Relaxed structures from a DFT study of these cases:
- (cyclopentadienyl)trimethoxohafnium adsorbed on a full inhibitor layer of bis(dimethylamino)dimethylsilane (bound by SiMe2(NMe2)2 → SiC6H17N2* + ½ H2; 1.9 per nm²) on bare Ru(0001)
- the reaction HfCp(OMe)3 → C8H13HfO3* + H* (by C-H scission; HfCp(OMe)3 = (cyclopentadienyl)trimethoxohafnium) at a full inhibitor layer of bis(dimethylamino)dimethylsilane (bound by SiMe2(NMe2)2 → SiC6H17N2* + ½ H2; 1.9 per nm²) on bare Ru(0001)
- the reaction HfCp(OMe)3 → Hf(C5H5)(OMe)2* + OMe* (HfCp(OMe)3 = (cyclopentadienyl)trimethoxohafnium) at a full inhibitor layer of bis(dimethylamino)dimethylsilane (bound by SiMe2(NMe2)2 → SiC6H17N2* + ½ H2; 1.9 per nm²) on bare Ru(0001)
- the reaction [C6H17N2Si]* + HfCp(OMe)3 → OMe* + [C6H17N2Si]Hf(C5H5)(OMe)2* (HfCp(OMe)3 = (cyclopentadienyl)trimethoxohafnium) at a full inhibitor layer of bis(dimethylamino)dimethylsilane (bound by SiMe2(NMe2)2 → SiC6H17N2* + ½ H2; 1.9 per nm²) on bare Ru(0001)
- (cyclopentadienyl)trimethoxohafnium adsorbed on a full inhibitor layer of bis(dimethylamino)dimethylsilane (bound by SiMe2(NMe2)2 → SiC6H17N2* + ½ H2; 1.9 per nm²), less one molecule per cell, on bare Ru(0001)
- the reaction HfCp(OMe)3 → C8H13HfO3* + H* (by C-H scission; HfCp(OMe)3 = (cyclopentadienyl)trimethoxohafnium) at a full inhibitor layer of bis(dimethylamino)dimethylsilane (bound by SiMe2(NMe2)2 → SiC6H17N2* + ½ H2; 1.9 per nm²), less one molecule per cell, on bare Ru(0001)

They can include metastable forms and reference structures, such as a clean host or a free molecule. Learned potentials proposed many of the starting structures, and made any amorphous part.

A slab (C26H65HfN6O3Ru100Si3), relaxed in r2SCAN+rVV10 with the first 50 atoms held:
204
Lattice="13.485 0 0 -6.7425 11.6784 0 0 0 30" pbc="T T F"
Ru 0 1.557 6
Ru 2.697 1.557 6
Ru 5.394 1.557 6
Ru 8.091 1.557 6
Ru 10.788 1.557 6
Ru -1.349 3.893 6
Ru 1.348 3.893 6
Ru 4.045 3.893 6
Ru 6.742 3.893 6
Ru 9.439 3.893 6
Ru -2.697 6.229 6
Ru 0 6.229 6
Ru 2.697 6.229 6
Ru 5.394 6.229 6
Ru 8.091 6.229 6
Ru -4.046 8.564 6
Ru -1.349 8.564 6
Ru 1.348 8.564 6
Ru 4.045 8.564 6
Ru 6.742 8.564 6
Ru -5.394 10.9 6
Ru -2.697 10.9 6
Ru 0 10.9 6
Ru 2.697 10.9 6
Ru 5.394 10.9 6
Ru 1.348 0.779 8.126
Ru 4.045 0.779 8.126
Ru 6.742 0.779 8.126
Ru 9.439 0.779 8.126
Ru 12.136 0.779 8.126
Ru 0 3.114 8.126
Ru 2.697 3.114 8.126
Ru 5.394 3.114 8.126
Ru 8.091 3.114 8.126
Ru 10.788 3.114 8.126
Ru -1.349 5.45 8.126
Ru 1.348 5.45 8.126
Ru 4.045 5.45 8.126
Ru 6.742 5.45 8.126
Ru 9.439 5.45 8.126
Ru -2.697 7.786 8.126
Ru 0 7.786 8.126
Ru 2.697 7.786 8.126
Ru 5.394 7.786 8.126
Ru 8.091 7.786 8.126
Ru -4.046 10.121 8.126
Ru -1.349 10.121 8.126
Ru 1.348 10.121 8.126
Ru 4.045 10.121 8.126
Ru 6.742 10.121 8.126
Ru 5.397 1.566 10.241
Ru 8.086 1.555 10.238
Ru 10.795 1.559 10.244
Ru -1.347 3.881 10.247
Ru 1.341 3.894 10.245
Ru 0.002 6.237 10.25
Ru 5.399 6.217 10.25
Ru -1.335 8.563 10.219
Ru 1.347 8.556 10.24
Ru 6.751 8.569 10.247
Ru -5.388 10.905 10.242
Ru 2.696 10.899 10.238
Ru -0.018 1.559 10.26
Ru 2.692 1.55 10.25
Ru 4.059 3.895 10.261
Ru 6.725 3.904 10.276
Ru 9.441 3.892 10.253
Ru -2.701 6.227 10.261
Ru 2.701 6.225 10.253
Ru 8.086 6.228 10.268
Ru -4.039 8.583 10.265
Ru 4.04 8.563 10.251
Ru -2.7 10.902 10.261
Ru -0.004 10.898 10.253
Ru 5.391 10.902 10.251
Ru 6.756 0.739 12.273
Ru 1.357 0.792 12.285
Ru 4.052 0.793 12.3
Ru 9.396 0.757 12.264
Ru 2.689 3.101 12.266
Ru 8.098 3.111 12.266
Ru 10.742 3.131 12.343
Ru 4.015 5.447 12.342
Ru -1.36 5.452 12.275
Ru 1.344 5.489 12.27
Ru 9.436 5.466 12.285
Ru -2.679 7.773 12.315
Ru 2.672 7.8 12.288
Ru 5.382 7.818 12.275
Ru 8.105 7.799 12.276
Ru -1.332 10.106 12.323
Ru 1.368 10.141 12.287
Ru 4.031 10.078 12.277
Ru 6.723 10.096 12.278
Ru 12.105 0.736 12.363
Ru 0.013 3.109 12.35
Ru 5.395 3.077 12.381
Ru 6.765 5.493 12.397
Ru 0.005 7.796 12.387
Ru -4.092 10.122 12.514
H 2.691 0.069 13.357
C -1.159 8.517 14.061
H -2.168 7.985 14.196
H -1.448 9.625 14.197
H 7.703 2.991 14.496
C 10.516 3.2 14.486
H -1.049 5.068 14.495
C 3.798 5.368 14.481
H 5.375 7.446 14.518
N 11.948 0.614 14.626
N -0.049 3.193 14.586
C -4.329 9.736 14.644
H 9.806 0.568 14.683
H 6.971 1.4 14.725
N 5.599 2.996 14.654
H 2.011 3.274 14.703
H 0.713 5.172 14.697
N 6.684 5.756 14.707
H 3.859 10.666 14.707
H 0.503 0.033 14.843
H 4.659 1.111 14.838
H 9.613 2.703 14.848
H 2.935 4.786 14.808
H 7.098 7.819 14.756
H -5.399 9.542 14.787
H 10.484 4.229 14.857
H 3.619 6.376 14.861
H -3.797 8.805 14.874
H 1.793 9.228 14.926
H 6.064 10.4 14.864
H 1.375 1.666 15.01
C 6.91 2.452 15.024
C -0.18 4.604 14.983
H 8.708 6.247 14.985
C 6.291 7.142 15.046
C 10.668 0.02 15.078
Si 11.966 2.334 15.145
H 3.595 2.489 15.115
H -0.334 10.962 15.122
C 1.204 2.723 15.188
Si 5.324 4.688 15.19
C 6.257 11.429 15.199
C 4.595 2.11 15.286
H 8.352 4.546 15.254
H 3.046 8.081 15.341
C 7.971 5.548 15.402
O -3.943 10.716 15.608
C 2.123 8.543 15.714
Si -0.525 8.155 15.809
H -2.106 6.224 15.856
N 1.099 7.553 16
H 7.096 2.52 16.109
H -0.304 4.696 16.069
H 6.116 7.255 16.128
C -0.18 10.906 16.203
H 3.869 11.675 16.177
H 1.23 2.921 16.265
H 6.24 11.46 16.296
H 4.774 2.021 16.365
H 0.898 11.061 16.386
H 7.867 5.739 16.479
C -1.756 6.965 16.575
H 2.387 9.135 16.608
H 6.019 0.056 16.662
H 2.349 6.032 16.75
N -0.651 9.639 16.733
H -2.62 7.573 16.843
C 12.032 2.298 17.025
H 8.835 7.998 16.977
C 5.322 4.633 17.077
C 1.514 6.667 17.071
H -0.638 1.684 17.413
H 11.088 1.909 17.415
H -1.341 3.306 17.433
H 4.407 4.142 17.424
H 0.701 6.012 17.381
H 6.17 4.103 17.519
H 5.313 5.644 17.494
H -1.426 6.441 17.474
H 6.684 9.496 17.472
Hf -4.011 11.07 17.514
O 1.626 1.008 17.68
C -4.767 8.664 17.819
H 1.85 7.225 17.96
C -0.255 9.476 18.126
C 7.58 9.462 18.075
O 4.336 0.227 18.195
H 0.829 9.618 18.268
H 1.407 2.918 18.412
H -0.501 8.474 18.485
H 6.201 0.935 18.683
C 1.54 1.888 18.768
C -3.808 8.935 18.822
H -0.774 10.196 18.764
H -2.823 8.502 18.897
C 5.159 0.982 19.024
H 4.855 2.036 19.026
C -5.657 10.216 19.246
H 0.68 1.649 19.407
H 2.442 1.865 19.392
C -4.362 9.896 19.707
H 7.155 10.934 19.69
H 5.128 0.614 20.058
H -3.871 10.316 20.572

A slab (C18H51N6Ru100Si3), relaxed in r2SCAN+rVV10 with the first 50 atoms held:
178
Lattice="13.485 0 0 -6.7425 11.6784 0 0 0 25" pbc="T T F"
Ru 0 1.557 6
Ru 2.697 1.557 6
Ru 5.394 1.557 6
Ru 8.091 1.557 6
Ru 10.788 1.557 6
Ru -1.349 3.893 6
Ru 1.348 3.893 6
Ru 4.045 3.893 6
Ru 6.742 3.893 6
Ru 9.439 3.893 6
Ru -2.697 6.229 6
Ru 0 6.229 6
Ru 2.697 6.229 6
Ru 5.394 6.229 6
Ru 8.091 6.229 6
Ru -4.046 8.564 6
Ru -1.349 8.564 6
Ru 1.348 8.564 6
Ru 4.045 8.564 6
Ru 6.742 8.564 6
Ru -5.394 10.9 6
Ru -2.697 10.9 6
Ru 0 10.9 6
Ru 2.697 10.9 6
Ru 5.394 10.9 6
Ru 1.348 0.779 8.126
Ru 4.045 0.779 8.126
Ru 6.742 0.779 8.126
Ru 9.439 0.779 8.126
Ru 12.136 0.779 8.126
Ru 0 3.114 8.126
Ru 2.697 3.114 8.126
Ru 5.394 3.114 8.126
Ru 8.091 3.114 8.126
Ru 10.788 3.114 8.126
Ru -1.349 5.45 8.126
Ru 1.348 5.45 8.126
Ru 4.045 5.45 8.126
Ru 6.742 5.45 8.126
Ru 9.439 5.45 8.126
Ru -2.697 7.786 8.126
Ru 0 7.786 8.126
Ru 2.697 7.786 8.126
Ru 5.394 7.786 8.126
Ru 8.091 7.786 8.126
Ru -4.046 10.121 8.126
Ru -1.349 10.121 8.126
Ru 1.348 10.121 8.126
Ru 4.045 10.121 8.126
Ru 6.742 10.121 8.126
Ru 5.393 1.565 10.244
Ru 8.087 1.557 10.239
Ru -1.334 8.559 10.219
Ru 1.339 8.553 10.248
Ru -5.395 10.902 10.241
Ru 2.698 10.9 10.241
Ru 5.393 10.902 10.244
Ru -0.011 1.557 10.269
Ru 2.694 1.559 10.251
Ru 10.801 1.559 10.251
Ru -1.342 3.88 10.254
Ru 1.344 3.889 10.257
Ru 4.057 3.892 10.261
Ru 6.728 3.904 10.274
Ru 9.445 3.892 10.256
Ru -2.697 6.227 10.265
Ru -0.001 6.24 10.258
Ru 2.701 6.223 10.254
Ru 5.399 6.219 10.25
Ru 8.087 6.225 10.254
Ru -4.043 8.559 10.251
Ru 4.041 8.565 10.255
Ru 6.745 8.566 10.251
Ru -2.691 10.907 10.252
Ru -0.004 10.9 10.253
Ru 6.759 0.748 12.278
Ru 1.391 0.761 12.284
Ru 4.03 0.764 12.291
Ru 9.397 0.757 12.265
Ru 2.688 3.089 12.274
Ru 8.102 3.113 12.266
Ru -1.36 5.445 12.288
Ru 1.34 5.491 12.279
Ru 4.013 5.456 12.344
Ru 9.441 5.469 12.287
Ru -2.693 7.785 12.335
Ru 2.661 7.798 12.292
Ru 5.38 7.822 12.276
Ru 8.124 7.82 12.28
Ru -4.087 10.148 12.288
Ru -1.344 10.13 12.324
Ru 1.376 10.142 12.29
Ru 4.023 10.083 12.279
Ru 6.764 10.099 12.283
Ru 12.124 0.722 12.375
Ru 0.021 3.107 12.387
Ru 5.403 3.087 12.38
Ru 10.745 3.117 12.352
Ru 6.769 5.496 12.389
Ru -0.015 7.8 12.41
C -1.263 8.572 14.031
H -2.347 8.162 14.172
H -1.46 9.715 14.158
C 10.475 3.058 14.491
H -1.193 4.996 14.519
C 3.81 5.455 14.486
H 5.445 7.521 14.489
N 12.037 0.535 14.647
N 5.575 3.047 14.649
H 7.679 2.964 14.563
N -0.091 3.184 14.667
N 6.712 5.795 14.677
H 7.186 7.854 14.694
H 4.047 10.506 14.697
H 0.632 0.099 14.821
H 9.905 0.357 14.765
H 4.603 1.187 14.837
H 6.886 1.405 14.76
H 9.587 2.501 14.804
H 2.931 4.899 14.817
H 0.551 5.204 14.786
H 6.309 10.384 14.82
H 3.541 2.588 14.936
H 10.38 4.068 14.903
H 8.753 6.224 14.919
H 3.663 6.472 14.857
H 1.46 1.785 15.045
C -0.318 4.591 15.047
C 6.365 7.197 15.003
H 1.555 9.302 14.968
C 6.853 2.457 15.066
H 1.92 3.48 15.078
C 4.066 11.526 15.111
C 4.511 2.205 15.233
Si 11.948 2.25 15.171
H 8.342 4.539 15.232
Si 5.335 4.753 15.177
H -0.339 11.022 15.247
C 6.415 11.415 15.184
C 1.141 2.775 15.359
C 8.001 5.558 15.36
H 2.787 8.128 15.377
H -2.332 6.284 15.738
Si -0.781 8.217 15.833
C 1.879 8.615 15.757
H -0.495 4.688 16.126
H 6.205 7.328 16.084
N 0.843 7.645 16.062
H 7.004 2.515 16.155
H 4.049 11.449 16.208
H 4.586 2.169 16.329
C -0.43 10.947 16.334
H 6.404 11.399 16.283
H 7.92 5.779 16.433
H 1.023 2.812 16.452
C -2.039 7.002 16.506
H 2.163 9.207 16.644
H 5.703 0.112 16.682
N -1.044 9.696 16.724
H -2.934 7.578 16.758
H 0.58 11.079 16.762
H 2.107 6.162 16.851
C 11.949 2.218 17.06
C 5.359 4.718 17.064
C 1.248 6.778 17.15
H 10.993 1.814 17.405
H 4.455 4.23 17.437
H 0.442 6.105 17.441
H -1.735 6.448 17.396
H -0.741 1.629 17.521
H -1.47 3.233 17.46
H 6.218 4.207 17.504
H 5.346 5.737 17.459
H 1.55 7.347 18.044
C -1.139 9.603 18.169
H -1.634 8.679 18.473
H -1.728 10.441 18.564
H -0.153 9.637 18.662

A slab (C26H65HfN6O3Ru100Si3), relaxed in r2SCAN+rVV10 with the first 50 atoms held:
204
Lattice="13.485 0 0 -6.7425 11.6784 0 0 0 30" pbc="T T F"
Ru 0 1.557 6
Ru 2.697 1.557 6
Ru 5.394 1.557 6
Ru 8.091 1.557 6
Ru 10.788 1.557 6
Ru -1.349 3.893 6
Ru 1.348 3.893 6
Ru 4.045 3.893 6
Ru 6.742 3.893 6
Ru 9.439 3.893 6
Ru -2.697 6.229 6
Ru 0 6.229 6
Ru 2.697 6.229 6
Ru 5.394 6.229 6
Ru 8.091 6.229 6
Ru -4.046 8.564 6
Ru -1.349 8.564 6
Ru 1.348 8.564 6
Ru 4.045 8.564 6
Ru 6.742 8.564 6
Ru -5.394 10.9 6
Ru -2.697 10.9 6
Ru 0 10.9 6
Ru 2.697 10.9 6
Ru 5.394 10.9 6
Ru 1.348 0.779 8.126
Ru 4.045 0.779 8.126
Ru 6.742 0.779 8.126
Ru 9.439 0.779 8.126
Ru 12.136 0.779 8.126
Ru 0 3.114 8.126
Ru 2.697 3.114 8.126
Ru 5.394 3.114 8.126
Ru 8.091 3.114 8.126
Ru 10.788 3.114 8.126
Ru -1.349 5.45 8.126
Ru 1.348 5.45 8.126
Ru 4.045 5.45 8.126
Ru 6.742 5.45 8.126
Ru 9.439 5.45 8.126
Ru -2.697 7.786 8.126
Ru 0 7.786 8.126
Ru 2.697 7.786 8.126
Ru 5.394 7.786 8.126
Ru 8.091 7.786 8.126
Ru -4.046 10.121 8.126
Ru -1.349 10.121 8.126
Ru 1.348 10.121 8.126
Ru 4.045 10.121 8.126
Ru 6.742 10.121 8.126
Ru 2.691 1.557 10.244
Ru 5.392 1.563 10.246
Ru 8.087 1.557 10.234
Ru 8.087 6.225 10.249
Ru -1.355 8.583 10.22
Ru 6.744 8.568 10.246
Ru -5.398 10.908 10.237
Ru 2.694 10.902 10.233
Ru 5.393 10.905 10.249
Ru -0.012 1.56 10.272
Ru 10.802 1.562 10.252
Ru -1.344 3.883 10.257
Ru 1.345 3.891 10.264
Ru 4.056 3.891 10.26
Ru 6.731 3.903 10.271
Ru 9.444 3.892 10.253
Ru -2.702 6.226 10.253
Ru 0.003 6.224 10.25
Ru 2.704 6.233 10.265
Ru 5.399 6.219 10.25
Ru -4.046 8.563 10.251
Ru 1.352 8.556 10.255
Ru 4.038 8.555 10.256
Ru -2.685 10.906 10.253
Ru -0.017 10.898 10.267
Ru 1.389 0.768 12.284
Ru 4.042 0.756 12.29
Ru 6.742 0.751 12.282
Ru 9.393 0.767 12.26
Ru 2.685 3.088 12.273
Ru 8.101 3.107 12.263
Ru -1.357 5.44 12.281
Ru 4.026 5.448 12.344
Ru 1.34 5.452 12.279
Ru 9.448 5.469 12.284
Ru -2.704 7.787 12.328
Ru -0.03 7.784 12.287
Ru 5.406 7.826 12.268
Ru 8.112 7.818 12.274
Ru -4.087 10.147 12.288
Ru 1.359 10.147 12.275
Ru 4.048 10.105 12.262
Ru 6.763 10.099 12.279
Ru 12.127 0.724 12.372
Ru 0.019 3.122 12.407
Ru 5.409 3.097 12.372
Ru 10.74 3.118 12.362
Ru 6.786 5.495 12.389
Ru 2.665 7.818 12.37
Ru -1.368 10.108 12.421
C -1.368 8.676 14.096
H -2.224 7.872 14.154
H -0.422 8.016 14.162
O 2.596 8.266 14.428
C 10.447 3.024 14.506
C 3.908 5.495 14.488
N 11.993 0.498 14.646
H 5.613 7.564 14.578
H 0.036 11.001 14.64
H 9.87 0.322 14.661
H 7.648 2.828 14.652
N -0.124 3.127 14.748
N 5.56 3.08 14.656
H -1.237 4.944 14.731
N 6.806 5.787 14.697
H 3.836 6.55 14.747
H 7.365 7.821 14.71
H 4.002 10.459 14.652
H 4.402 1.334 14.756
H 6.715 1.352 14.773
H 9.548 2.473 14.8
H 3.492 2.829 14.835
H 1.211 6.774 14.781
H 6.284 10.36 14.818
H -3.31 10.763 14.81
H 0.575 0.103 14.866
H 1.515 1.795 14.917
H 10.36 4.033 14.917
H 3.002 5.013 14.865
H 0.507 5.11 14.943
H 8.871 6.104 14.909
C 6.763 2.389 15.111
C 6.531 7.194 15.053
C 4.01 11.484 15.054
Si 11.901 2.197 15.19
C 4.4 2.347 15.179
H 8.371 4.437 15.183
C -0.357 4.506 15.217
Si 5.405 4.785 15.18
H 1.29 9.899 15.206
C 6.361 11.388 15.202
H 1.846 3.484 15.286
C 8.089 5.469 15.348
C 1.806 7.541 15.297
H -4.815 9.988 15.278
C 1.115 2.686 15.402
C 0.597 10.678 15.534
C -3.876 10.395 15.673
H 1.084 8.186 15.829
Si -1.557 8.896 15.937
H 1.166 11.541 15.899
H 2.383 7.033 16.089
H 6.431 7.312 16.145
H 4.109 8.524 16.125
H 3.935 11.413 16.149
H 5.023 0.088 16.208
H 6.866 2.414 16.209
H 4.408 2.294 16.281
H -0.483 4.541 16.309
H -4.118 11.252 16.326
H 6.325 11.358 16.302
H 8.037 5.664 16.43
H -1.999 6.569 16.433
N -3.139 9.371 16.386
H 0.975 2.508 16.479
H -0.279 6.867 16.643
N -0.342 10.192 16.604
C -1.268 7.279 16.834
C -1.16 11.364 17.05
C 11.856 2.106 17.086
C 5.445 4.733 17.077
H -4.889 8.53 17.173
C 4.083 8.749 17.196
H 6.233 0.481 17.424
H 10.967 1.543 17.385
H -1.73 3.106 17.516
H 6.244 4.121 17.505
H 4.492 4.354 17.456
H 5.563 5.744 17.478
C -3.897 8.863 17.507
O 2.872 9.391 17.488
H 4.924 9.402 17.452
H -0.767 1.626 17.556
H 4.167 7.816 17.765
H -1.862 11.065 17.825
H -1.414 7.32 17.913
H -3.408 8.013 17.979
Hf 1.292 10.178 18.145
H 8.568 2.404 18.193
O 8.501 0.361 18.263
H -4.061 9.64 18.273
C 8.554 1.59 18.926
H 0.53 7.318 19.179
H -1.503 9.087 19.239
H 9.465 1.665 19.529
H 7.685 1.727 19.581
C 0.555 8.306 19.612
C -0.512 9.241 19.639
C 1.673 8.908 20.237
H 2.65 8.462 20.348
C -0.051 10.417 20.269
H -0.619 11.322 20.421
C 1.303 10.214 20.632
H 1.946 10.94 21.108

A slab (C26H65HfN6O3Ru100Si3), relaxed in r2SCAN+rVV10 with the first 50 atoms held:
204
Lattice="13.485 0 0 -6.7425 11.6784 0 0 0 30" pbc="T T F"
Ru 0 1.557 6
Ru 2.697 1.557 6
Ru 5.394 1.557 6
Ru 8.091 1.557 6
Ru 10.788 1.557 6
Ru -1.349 3.893 6
Ru 1.348 3.893 6
Ru 4.045 3.893 6
Ru 6.742 3.893 6
Ru 9.439 3.893 6
Ru -2.697 6.229 6
Ru 0 6.229 6
Ru 2.697 6.229 6
Ru 5.394 6.229 6
Ru 8.091 6.229 6
Ru -4.046 8.564 6
Ru -1.349 8.564 6
Ru 1.348 8.564 6
Ru 4.045 8.564 6
Ru 6.742 8.564 6
Ru -5.394 10.9 6
Ru -2.697 10.9 6
Ru 0 10.9 6
Ru 2.697 10.9 6
Ru 5.394 10.9 6
Ru 1.348 0.779 8.126
Ru 4.045 0.779 8.126
Ru 6.742 0.779 8.126
Ru 9.439 0.779 8.126
Ru 12.136 0.779 8.126
Ru 0 3.114 8.126
Ru 2.697 3.114 8.126
Ru 5.394 3.114 8.126
Ru 8.091 3.114 8.126
Ru 10.788 3.114 8.126
Ru -1.349 5.45 8.126
Ru 1.348 5.45 8.126
Ru 4.045 5.45 8.126
Ru 6.742 5.45 8.126
Ru 9.439 5.45 8.126
Ru -2.697 7.786 8.126
Ru 0 7.786 8.126
Ru 2.697 7.786 8.126
Ru 5.394 7.786 8.126
Ru 8.091 7.786 8.126
Ru -4.046 10.121 8.126
Ru -1.349 10.121 8.126
Ru 1.348 10.121 8.126
Ru 4.045 10.121 8.126
Ru 6.742 10.121 8.126
Ru 2.69 1.559 10.25
Ru 5.394 1.555 10.244
Ru 8.087 1.558 10.237
Ru -0.006 6.225 10.25
Ru -4.048 8.561 10.244
Ru -1.358 8.567 10.238
Ru 1.344 8.551 10.244
Ru 4.04 8.565 10.217
Ru 6.746 8.562 10.25
Ru -5.397 10.905 10.249
Ru -2.698 10.899 10.241
Ru -0.006 10.895 10.244
Ru 2.703 10.898 10.238
Ru -0.011 1.559 10.281
Ru 10.802 1.565 10.253
Ru -1.34 3.878 10.282
Ru 1.346 3.887 10.259
Ru 4.067 3.885 10.26
Ru 6.735 3.898 10.274
Ru 9.446 3.889 10.259
Ru -2.701 6.247 10.251
Ru 2.696 6.223 10.262
Ru 5.401 6.221 10.258
Ru 8.085 6.228 10.261
Ru 5.388 10.912 10.265
Ru 1.376 0.744 12.293
Ru 4.028 0.748 12.285
Ru 6.749 0.723 12.274
Ru 9.396 0.772 12.271
Ru 2.712 3.081 12.274
Ru 8.102 3.105 12.269
Ru 4.02 5.407 12.32
Ru -1.343 5.467 12.282
Ru 1.325 5.489 12.282
Ru 9.424 5.452 12.276
Ru 0.031 7.799 12.285
Ru 2.68 7.797 12.321
Ru 5.397 7.809 12.263
Ru 8.09 7.813 12.283
Ru -4.059 10.124 12.298
Ru -1.339 10.128 12.292
Ru 1.302 10.139 12.271
Ru 4.024 10.061 12.286
Ru 6.781 10.116 12.282
Ru 12.109 0.75 12.386
Ru 5.424 3.043 12.387
Ru 0.049 3.107 12.414
Ru 10.761 3.145 12.362
Ru 6.756 5.477 12.409
Ru -2.681 7.788 12.384
O 3.719 8.671 13.974
C 3.68 5.047 14.414
H -1.521 6.504 14.44
C -2.474 7.073 14.429
H 9.673 1.05 14.456
C 10.648 3.393 14.512
H 2.977 4.211 14.539
H -3.267 6.308 14.507
H 7.757 3.013 14.58
H 3.397 11.018 14.562
N 11.763 0.678 14.671
H 1.421 1.358 14.712
N 5.654 2.867 14.694
H 5.075 7.184 14.709
H -0.731 9.787 14.737
H -3.371 10.11 14.744
H 4.966 0.895 14.833
H 7.139 1.385 14.849
N 0.085 3.01 14.795
H 10.777 4.433 14.826
N 6.565 5.674 14.759
H 6.741 7.777 14.754
C 10.353 0.333 14.947
H 3.699 2.1 14.948
H 9.689 3.068 14.924
H 1.042 4.891 14.947
H 3.21 5.91 14.899
H 5.644 10.362 14.873
H 0.3 7.719 15.028
C 6.993 2.439 15.114
H 8.439 4.715 15.086
H -0.707 4.937 15.139
C 6.057 7.011 15.141
H -5.089 9.947 15.064
Si 11.963 2.367 15.212
Si 5.244 4.541 15.181
H -6.578 11.547 15.171
C 4.716 1.878 15.254
H 8.409 6.46 15.302
C 3.237 8.765 15.285
H 2.319 9.369 15.33
C 5.855 11.336 15.33
C 1.191 2.216 15.353
H 2.077 2.844 15.394
C 0.186 4.363 15.376
C 7.846 5.539 15.468
C -4.111 10.046 15.551
H 3.01 7.766 15.68
C -0.775 9.926 15.831
H 3.99 9.223 15.943
H 10.133 0.354 16.026
C 0.151 7.704 16.121
Si -2.59 7.798 16.107
H 0.18 10.381 16.125
H -1.591 10.601 16.075
H -4.1 11.006 16.098
H 7.141 2.567 16.201
H 5.996 7.11 16.236
H 4.783 1.835 16.354
H 0.982 1.876 16.378
N -3.843 8.923 16.431
H 5.643 11.285 16.41
H 0.308 4.315 16.471
H -0.058 6.691 16.453
N -0.967 8.615 16.52
H 7.693 5.422 16.552
H 1.092 8.032 16.573
H 7.616 8.693 16.942
C 11.881 2.314 17.111
C 5.133 4.521 17.072
H 9.925 5.82 17.231
H -1.814 5.793 17.328
H 10.913 1.911 17.42
H 4.254 3.944 17.372
C -2.685 6.448 17.41
C -4.885 8.768 17.424
H -1.555 3.332 17.507
H 4.988 5.534 17.455
H -0.828 1.726 17.608
H 6 4.095 17.586
H 3.321 10.439 17.848
H 8.748 7.871 18.024
H -2.915 10.632 17.951
H -4.928 9.636 18.101
H 2.079 11.627 18.284
H -2.729 6.806 18.442
O 1.503 9.645 18.355
H 6.009 0.426 18.488
C 2.48 10.634 18.519
Hf -0.286 8.991 18.586
C -2.263 10.517 18.803
C -1.116 11.292 19.09
O -0.1 7.234 19.301
H 2.852 10.641 19.549
H -0.89 5.376 19.644
C -2.391 9.533 19.813
H -3.165 8.783 19.87
C -0.296 6.143 20.15
C -0.533 10.788 20.278
H 0.666 5.707 20.433
C -1.323 9.702 20.727
H 0.37 11.153 20.745
H -0.827 6.445 21.06
H -1.13 9.095 21.599
